Relaxed structures: Fd-3m ZnGa2O4(111) on Fd-3m MgAl2O4(111)

2 cells of ZnGa2O4(111) on 2 of MgAl2O4(111), with [1-10] along [1-10]; the film is strained by −3.1% and −3.1% in the plane and +2.2% along its normal. The learned potential PET-MAD placed the film on the substrate, for up to three pairs of terminations. DFT then relaxed up to 6 Å on each side of the interface, with the rest of the substrate held and the rest of the film rigid, and the same atoms of each slab alone.

The interface (32 Al, 32 Ga, 16 Mg, 128 O and 16 Zn atoms), relaxed in r2SCAN+rVV10:
224
Lattice="-2.8502 4.9368 0 -8.5507 -4.9368 0 0 0 51.2" pbc="T T F"
Al -5.713 3.282 6.693
Mg -5.799 -3.348 7.072
Mg -2.748 1.707 7.147
O -4.177 -2.411 7.494
O -2.879 -0.136 7.476
O -4.407 2.514 7.482
O -9.865 -2.407 7.819
O -7.181 -2.414 7.774
O -8.531 -0.075 7.777
O -5.688 0.008 7.81
O -2.866 4.926 7.802
Al -7.168 -0.848 8.643
Al -8.509 -3.26 8.674
Al -9.927 -0.804 8.673
Al -4.369 -0.79 8.78
Al -1.313 -0.759 8.807
Al -5.72 1.55 8.782
O -2.849 -1.643 9.568
O -8.523 -1.63 9.752
O -7.317 -4.224 9.901
O -5.647 -1.461 9.913
O -1.308 0.702 9.908
O -6.938 0.78 9.915
O -4.382 0.762 9.852
O -2.896 3.453 9.908
Mg -5.743 -3.316 10.482
Mg -2.808 1.669 10.531
Al -8.542 -4.932 11.083
Al -5.72 -0.011 11.104
Mg -8.552 -1.647 11.645
Mg -2.849 -1.645 11.596
O -8.551 -3.468 12.326
O -10.129 -0.734 12.326
O -6.972 -0.734 12.326
O -4.429 -0.734 12.326
O -1.272 -0.734 12.326
O -5.7 1.469 12.326
O -5.7 -3.291 12.451
O -2.85 1.646 12.451
Al -7.126 -4.114 13.427
Al -5.7 -1.646 13.427
Al -7.126 0.823 13.427
Al -4.275 0.823 13.427
Al -1.425 0.823 13.427
Al -2.85 3.291 13.427
O -5.7 0 14.403
O 0 0 14.403
O -6.972 -2.557 14.528
O -4.429 -2.557 14.528
O -8.551 0.177 14.528
O -2.85 0.177 14.528
O -4.122 2.38 14.528
O -1.578 2.38 14.528
Mg -8.551 -1.646 15.172
Mg -2.85 -1.646 15.172
Al -5.7 -3.291 15.754
Al -2.85 1.646 15.754
Mg -5.7 0 16.336
Mg 0 0 16.336
O -6.972 -4.026 16.98
O -5.701 -1.823 16.98
O -7.279 0.911 16.98
O -4.122 0.911 16.98
O -1.578 0.911 16.98
O -2.85 3.114 16.98
O -8.551 -1.646 17.105
O -2.85 -1.646 17.105
Al -7.126 -2.468 18.081
Al -4.275 -2.468 18.081
Al -8.551 0 18.081
Al -2.85 0 18.081
Al -4.275 2.468 18.081
Al -1.425 2.468 18.081
O -5.7 -3.291 19.057
O -2.85 1.646 19.057
O -8.551 -3.114 19.182
O -9.823 -0.911 19.182
O -7.279 -0.911 19.182
O -4.122 -0.911 19.182
O -1.578 -0.911 19.182
O -5.7 1.822 19.182
Mg -5.7 0 19.83
Mg 0 0 19.818
Al -8.547 -1.643 20.403
Al -2.854 -1.647 20.407
Mg -5.701 -3.291 20.993
Mg -2.85 1.646 20.994
O -9.816 -2.375 21.625
O -7.277 -2.373 21.636
O -4.124 -2.38 21.645
O -8.545 -0.178 21.635
O -2.857 -0.18 21.634
O -4.436 2.554 21.635
O -5.701 0.001 21.769
O 0 0.001 21.752
Al -8.551 -3.289 22.722
Al -9.975 -0.822 22.722
Al -7.124 -0.821 22.743
Al -4.278 -0.821 22.744
Al -1.427 -0.823 22.723
Al -5.701 1.644 22.744
O -8.554 -1.646 23.713
O -2.848 -1.643 23.716
O -7.249 -4.184 23.801
O -1.301 0.752 23.799
O -2.851 3.436 23.8
O -5.701 -1.467 23.852
O -6.973 0.736 23.851
O -4.431 0.735 23.851
Mg -5.692 -3.284 24.521
Mg -2.86 1.642 24.525
Al -5.701 0.002 25.069
Ga -0.001 0.002 25.079
Zn -8.542 -1.638 25.649
Zn -2.861 -1.649 25.655
O -6.973 -0.732 26.299
O -4.428 -0.733 26.299
O -5.702 1.472 26.299
O -8.552 -3.429 26.359
O -10.098 -0.751 26.36
O -1.307 -0.751 26.358
O -5.705 -3.291 26.471
O -2.848 1.65 26.475
Ga -7.125 -4.11 27.526
Ga -5.702 -1.641 27.5
Ga -7.125 0.825 27.5
Ga -4.278 0.824 27.5
Ga -1.429 0.826 27.526
Ga -2.852 3.291 27.527
O -5.702 0.003 28.552
O -0.001 0.003 28.573
O -7.002 -2.529 28.687
O -4.394 -2.533 28.675
O -8.545 0.142 28.687
O -2.859 0.139 28.686
O -4.162 2.396 28.686
O -1.549 2.4 28.7
Zn -8.551 -1.642 29.414
Zn -2.853 -1.643 29.413
Ga -5.697 -3.286 29.958
Ga -2.857 1.645 29.963
Zn -5.702 0.003 30.502
Zn -0.001 0.003 30.516
O -7.005 -4.04 31.237
O -5.705 -1.783 31.238
O -7.25 0.893 31.238
O -4.154 0.897 31.237
O -1.55 0.893 31.238
O -2.855 3.154 31.238
O -8.554 -1.644 31.361
O -2.854 -1.644 31.361
Ga -7.127 -2.464 32.415
Ga -4.278 -2.468 32.414
Ga -8.556 0.002 32.414
Ga -2.855 0.002 32.414
Ga -4.277 2.473 32.415
Ga -1.428 2.469 32.414
O -5.703 -3.288 33.468
O -2.852 1.648 33.468
O -8.55 -3.149 33.59
O -9.857 -0.889 33.59
O -7.253 -0.891 33.591
O -4.156 -0.889 33.59
O -1.553 -0.891 33.591
O -5.7 1.788 33.59
Zn -5.705 0.002 34.316
Zn -0.004 0.002 34.316
Ga -8.554 -1.644 34.869
Ga -2.854 -1.644 34.869
Zn -5.702 -3.288 35.421
Zn -2.852 1.649 35.421
O -9.855 -2.394 36.146
O -7.25 -2.398 36.147
O -4.154 -2.394 36.146
O -8.556 -0.138 36.147
O -2.855 -0.138 36.147
O -4.4 2.538 36.147
O -5.704 0.001 36.27
O -0.004 0.001 36.27
Ga -8.556 -3.289 37.324
Ga -9.978 -0.819 37.324
Ga -7.128 -0.822 37.323
Ga -4.277 -0.819 37.324
Ga -1.428 -0.822 37.323
Ga -5.705 1.648 37.324
O -8.553 -1.643 38.377
O -2.852 -1.643 38.377
O -7.253 -4.182 38.5
O -5.7 -1.503 38.499
O -7.007 0.757 38.499
O -4.403 0.754 38.5
O -1.306 0.757 38.499
O -2.85 3.433 38.499
Zn -5.7 -3.286 39.288
Zn -2.86 1.644 39.251
Ga -8.534 -4.921 39.776
Ga -5.728 -0.011 39.799
Zn -2.888 -1.662 40.294
Zn -8.518 -1.621 40.327
O -8.575 -3.42 41.027
O -10.105 -0.771 41.028
O -1.342 -0.77 41.042
O -4.377 -0.746 41.032
O -5.69 1.526 41.031
O -6.998 -0.744 41.057
O -5.718 -3.297 41.203
O -2.856 1.65 41.28
Ga -4.348 0.787 42.179
Ga -1.368 0.814 42.196
Ga -2.836 3.355 42.199
Ga -7.115 -4.102 42.345
Ga -5.734 -1.66 42.341
Ga -7.16 0.808 42.342
O -0.046 -0.019 43.241
O -5.662 0.028 43.252
O -7.031 -2.553 43.384
O -4.416 -2.544 43.356
O -8.582 0.126 43.381
O -2.824 0.144 43.511
O -4.139 2.427 43.518
O -1.533 2.413 43.515
Zn -2.931 -1.689 43.734
Zn -8.463 -1.595 43.823
Ga -2.841 1.653 44.524

The strained slab of Fd-3m ZnGa2O4(111) alone (32 Ga, 64 O and 16 Zn atoms), relaxed in r2SCAN+rVV10:
112
Lattice="-2.8502 4.9368 0 -8.5507 -4.9368 0 0 0 33.6" pbc="T T F"
Ga -0.017 -0.004 7.147
Zn -2.943 -1.693 7.857
Zn -8.473 -1.595 7.915
O -8.582 -3.426 8.145
O -10.113 -0.774 8.146
O -1.332 -0.763 8.148
O -6.991 -0.74 8.32
O -4.379 -0.738 8.298
O -5.684 1.522 8.298
O -5.744 -3.311 8.411
O -2.823 1.666 8.423
Ga -5.687 -1.631 9.352
Ga -7.111 0.835 9.352
Ga -4.293 0.818 9.355
Ga -7.063 -4.072 9.49
Ga -1.492 0.842 9.47
Ga -2.871 3.232 9.47
O -0.005 0.002 10.383
O -5.694 0.009 10.475
O -7.029 -2.538 10.635
O -4.413 -2.542 10.614
O -8.568 0.127 10.635
O -2.838 0.134 10.637
O -4.157 2.42 10.637
O -1.517 2.421 10.62
Zn -2.891 -1.664 11.353
Zn -8.523 -1.624 11.381
Ga -5.684 -3.276 11.884
Ga -2.873 1.638 11.902
Zn -8.549 -4.93 12.432
Zn -5.708 0.002 12.402
O -7.006 -4.039 13.168
O -5.707 -1.782 13.17
O -7.252 0.894 13.169
O -4.156 0.898 13.168
O -1.552 0.894 13.169
O -2.857 3.155 13.17
O -8.556 -1.643 13.292
O -2.856 -1.643 13.292
Ga -7.129 -2.463 14.346
Ga -4.28 -2.466 14.345
Ga -8.557 0.003 14.346
Ga -2.857 0.003 14.346
Ga -4.279 2.474 14.346
Ga -1.429 2.47 14.345
O -5.704 -3.287 15.399
O -2.854 1.65 15.399
O -8.552 -3.148 15.521
O -9.858 -0.888 15.521
O -7.255 -0.89 15.523
O -4.158 -0.888 15.521
O -1.555 -0.89 15.523
O -5.702 1.789 15.521
Zn -5.706 0.003 16.247
Zn -0.006 0.003 16.247
Ga -8.556 -1.642 16.8
Ga -2.855 -1.642 16.8
Zn -5.703 -3.287 17.352
Zn -2.853 1.65 17.352
O -9.856 -2.393 18.077
O -7.252 -2.397 18.078
O -4.156 -2.393 18.077
O -8.557 -0.136 18.079
O -2.857 -0.136 18.079
O -4.402 2.54 18.078
O -5.706 0.003 18.201
O -0.005 0.003 18.201
Ga -8.557 -3.288 19.255
Ga -9.979 -0.817 19.255
Ga -7.13 -0.821 19.254
Ga -4.279 -0.817 19.255
Ga -1.429 -0.821 19.254
Ga -5.707 1.649 19.255
O -8.555 -1.642 20.309
O -2.854 -1.642 20.309
O -7.255 -4.181 20.432
O -5.702 -1.502 20.43
O -7.008 0.758 20.43
O -4.405 0.756 20.432
O -1.308 0.758 20.43
O -2.851 3.435 20.43
Zn -5.702 -3.285 21.219
Zn -2.862 1.646 21.182
Ga -8.535 -4.92 21.707
Ga -5.73 -0.01 21.73
Zn -2.889 -1.661 22.225
Zn -8.519 -1.619 22.259
O -8.576 -3.419 22.958
O -10.106 -0.769 22.959
O -1.344 -0.768 22.974
O -6.999 -0.743 22.988
O -4.379 -0.745 22.963
O -5.691 1.527 22.962
O -5.72 -3.296 23.134
O -2.857 1.651 23.211
Ga -4.35 0.788 24.11
Ga -1.369 0.815 24.128
Ga -2.838 3.356 24.131
Ga -7.117 -4.101 24.276
Ga -5.735 -1.659 24.272
Ga -7.162 0.809 24.274
O -5.664 0.03 25.184
O -0.048 -0.018 25.172
O -7.033 -2.552 25.315
O -4.417 -2.542 25.287
O -8.584 0.127 25.313
O -2.826 0.145 25.442
O -4.14 2.428 25.449
O -1.534 2.414 25.446
Zn -2.933 -1.688 25.665
Zn -8.465 -1.594 25.755
Ga -2.843 1.654 26.455
